Relaxed structures: P6/mmm NbB2(11-20) on Pnma TiSi(001)

4 cells of NbB2(11-20) on 3 of TiSi(001), with [0001] along [100]; the film is strained by +1.4% and −2.1% in the plane and +0.3% along its normal. The learned potential PET-MAD placed the film on the substrate, for up to three pairs of terminations. DFT then relaxed up to 6 Å on each side of the interface, with the rest of the substrate held and the rest of the film rigid, and the same atoms of each slab alone.

The interface (64 B, 32 Nb, 30 Si and 30 Ti atoms), relaxed in r2SCAN+rVV10:
156
Lattice="0 6.4998 0 -10.8808 0 0 0 0 38.4" pbc="T T F"
Si -8.162 0.216 7.395
Si -4.535 0.216 7.395
Si -0.908 0.216 7.395
Ti -9.977 1.908 7.493
Ti -6.35 1.908 7.493
Ti -2.723 1.908 7.493
Si -8.163 3.554 8.32
Si -4.536 3.554 8.32
Si -0.909 3.554 8.32
Ti -9.976 5.382 8.555
Ti -6.349 5.382 8.555
Ti -2.722 5.382 8.555
Ti -8.162 1.163 9.843
Ti -4.535 1.163 9.843
Ti -0.908 1.163 9.843
Si -9.975 2.981 9.877
Si -6.348 2.981 9.877
Si -2.721 2.981 9.877
Ti -8.161 4.403 11.002
Ti -4.534 4.403 11.002
Ti -0.907 4.403 11.002
Si -9.975 6.213 10.954
Si -6.348 6.213 10.954
Si -2.721 6.213 10.954
Ti -9.974 2.107 12.29
Ti -6.347 2.107 12.29
Ti -2.72 2.107 12.29
Si -8.161 0.286 12.373
Si -4.534 0.286 12.373
Si -0.907 0.286 12.373
Si -8.161 3.536 13.423
Si -4.534 3.536 13.423
Si -0.907 3.536 13.423
Ti -6.356 5.344 13.494
Ti -2.716 5.339 13.462
Ti -9.971 5.366 13.536
Ti -8.169 1.132 14.83
Ti -0.903 1.149 14.777
Ti -4.553 1.172 14.761
Si -2.71 2.96 14.841
Si -6.362 2.946 14.905
Si -9.979 2.95 14.908
Si -2.744 6.238 15.818
Ti -8.168 4.433 15.908
Si -6.319 6.211 15.904
Ti -4.515 4.353 15.951
Ti -0.923 4.449 15.968
Si -9.998 6.268 16.022
Ti -2.744 2.151 17.235
Si -4.488 0.324 17.329
Si -1.067 0.351 17.41
Ti -9.8 2.044 17.378
Ti -6.428 2.065 17.431
Si -8.052 0.075 17.557
Ti -2.869 4.948 18.12
Si -0.724 3.52 18.324
Si -8.321 4.007 18.329
Ti -5.951 5.03 18.251
Ti -10.219 5.803 18.725
Si -4.566 2.909 19.03
B -9.361 1.195 20.178
B -0.178 1.216 20.16
B -5.616 1.263 20.17
B -9.312 4.408 20.248
B -0.21 4.404 20.239
B -3.919 4.598 20.177
Nb -7.528 6.108 20.245
B -3.885 1.272 20.279
Nb -7.398 2.857 20.308
Nb -2.143 2.886 20.319
Nb -2.003 6.186 20.293
B -5.669 4.508 20.376
B -8.403 1.235 21.744
B -6.573 1.226 21.759
B -2.954 1.254 21.804
B -1.125 1.264 21.761
Nb -10.197 2.844 21.822
B -8.392 4.479 21.774
B -6.601 4.513 21.827
B -2.949 4.527 21.781
B -1.148 4.499 21.759
Nb -10.205 6.111 21.806
Nb -4.769 6.157 21.788
Nb -4.765 2.879 21.874
B -9.295 1.226 23.342
B -0.236 1.231 23.342
B -9.3 4.489 23.348
B -3.855 4.512 23.348
B -0.24 4.488 23.345
B -5.682 1.241 23.356
B -3.854 1.243 23.372
Nb -7.497 2.854 23.355
Nb -2.04 2.872 23.365
B -5.681 4.509 23.372
Nb -7.494 6.122 23.366
Nb -2.043 6.124 23.368
B -8.4 1.241 24.908
B -6.581 1.244 24.911
B -2.955 1.244 24.914
B -1.134 1.242 24.907
Nb -10.206 2.862 24.892
Nb -4.769 2.876 24.91
B -8.4 4.487 24.905
B -6.583 4.492 24.912
B -2.952 4.495 24.906
B -1.136 4.494 24.906
Nb -10.207 6.112 24.905
Nb -4.766 6.119 24.903
B -9.299 1.243 26.469
B -5.675 1.244 26.469
B -3.859 1.243 26.469
B -0.234 1.244 26.469
Nb -7.488 2.869 26.469
Nb -2.047 2.869 26.469
B -9.299 4.493 26.469
B -5.675 4.494 26.469
B -3.859 4.493 26.469
B -0.234 4.494 26.469
Nb -7.488 6.119 26.469
Nb -2.047 6.119 26.469
B -8.394 1.242 28.014
B -6.582 1.241 28.013
B -2.953 1.242 28.014
B -1.141 1.241 28.013
Nb -10.207 2.869 28.014
Nb -4.767 2.869 28.014
B -8.394 4.492 28.014
B -6.582 4.491 28.013
B -2.953 4.492 28.014
B -1.141 4.491 28.013
Nb -10.207 6.119 28.014
Nb -4.767 6.119 28.014
B -9.296 1.242 29.578
B -5.679 1.242 29.578
B -3.856 1.242 29.578
B -0.239 1.242 29.578
Nb -7.487 2.868 29.596
Nb -2.047 2.868 29.596
B -9.296 4.492 29.578
B -5.679 4.492 29.578
B -3.856 4.492 29.578
B -0.239 4.492 29.578
Nb -7.487 6.118 29.596
Nb -2.047 6.118 29.596
Nb -10.21 2.866 31.042
Nb -4.769 2.866 31.042
Nb -10.21 6.116 31.042
Nb -4.769 6.116 31.042
B -8.368 1.243 31.102
B -6.608 1.244 31.102
B -2.928 1.243 31.102
B -1.168 1.244 31.102
B -8.368 4.493 31.102
B -6.608 4.494 31.102
B -2.928 4.493 31.102
B -1.168 4.494 31.102

The strained slab of P6/mmm NbB2(11-20) alone (64 B and 32 Nb atoms), relaxed in r2SCAN+rVV10:
96
Lattice="0 6.4998 0 -10.8808 0 0 0 0 24" pbc="T T F"
B -9.343 1.204 6.553
B -5.644 1.204 6.553
B -3.903 1.204 6.553
B -0.203 1.204 6.553
Nb -7.493 2.829 6.636
Nb -2.053 2.829 6.636
B -9.343 4.454 6.553
B -5.644 4.454 6.553
B -3.902 4.454 6.553
B -0.203 4.454 6.553
Nb -7.493 6.079 6.636
Nb -2.053 6.079 6.636
B -8.404 1.204 8.085
B -6.582 1.204 8.085
B -2.964 1.204 8.085
B -1.142 1.204 8.085
Nb -10.213 2.829 8.092
Nb -4.773 2.829 8.092
B -8.404 4.454 8.085
B -6.582 4.454 8.085
B -2.964 4.454 8.085
B -1.142 4.454 8.085
Nb -10.213 6.079 8.092
Nb -4.773 6.079 8.092
B -9.304 1.204 9.656
B -5.683 1.204 9.656
B -3.864 1.204 9.656
B -0.242 1.204 9.656
Nb -7.493 2.829 9.663
Nb -2.053 2.829 9.663
B -9.304 4.454 9.656
B -5.683 4.454 9.656
B -3.864 4.454 9.656
B -0.242 4.454 9.656
Nb -7.493 6.079 9.663
Nb -2.053 6.079 9.663
B -8.405 1.204 11.214
B -6.582 1.204 11.214
B -2.964 1.204 11.214
B -1.141 1.204 11.214
Nb -10.213 2.829 11.2
Nb -4.773 2.829 11.2
B -8.405 4.454 11.214
B -6.582 4.454 11.214
B -2.964 4.454 11.214
B -1.142 4.454 11.214
Nb -10.213 6.079 11.2
Nb -4.773 6.079 11.2
B -9.305 1.204 12.775
B -5.681 1.204 12.774
B -3.865 1.204 12.775
B -0.24 1.204 12.774
Nb -7.494 2.829 12.775
Nb -2.053 2.829 12.775
B -9.305 4.454 12.775
B -5.681 4.454 12.774
B -3.865 4.454 12.775
B -0.24 4.454 12.774
Nb -7.494 6.079 12.775
Nb -2.053 6.079 12.775
B -8.4 1.202 14.319
B -6.588 1.202 14.319
B -2.959 1.202 14.319
B -1.148 1.202 14.319
Nb -10.213 2.83 14.319
Nb -4.773 2.83 14.319
B -8.4 4.452 14.319
B -6.588 4.452 14.319
B -2.959 4.452 14.319
B -1.148 4.452 14.319
Nb -10.213 6.08 14.319
Nb -4.773 6.08 14.319
B -9.302 1.202 15.884
B -5.685 1.202 15.884
B -3.862 1.202 15.884
B -0.245 1.202 15.884
Nb -7.493 2.829 15.902
Nb -2.053 2.829 15.902
B -9.302 4.452 15.884
B -5.685 4.452 15.884
B -3.862 4.452 15.884
B -0.245 4.452 15.884
Nb -7.493 6.079 15.902
Nb -2.053 6.079 15.902
Nb -10.216 2.826 17.348
Nb -4.776 2.826 17.348
Nb -10.216 6.076 17.348
Nb -4.776 6.076 17.348
B -8.375 1.203 17.407
B -6.614 1.205 17.407
B -2.934 1.203 17.407
B -1.174 1.205 17.407
B -8.375 4.453 17.407
B -6.614 4.455 17.407
B -2.934 4.453 17.407
B -1.174 4.455 17.407
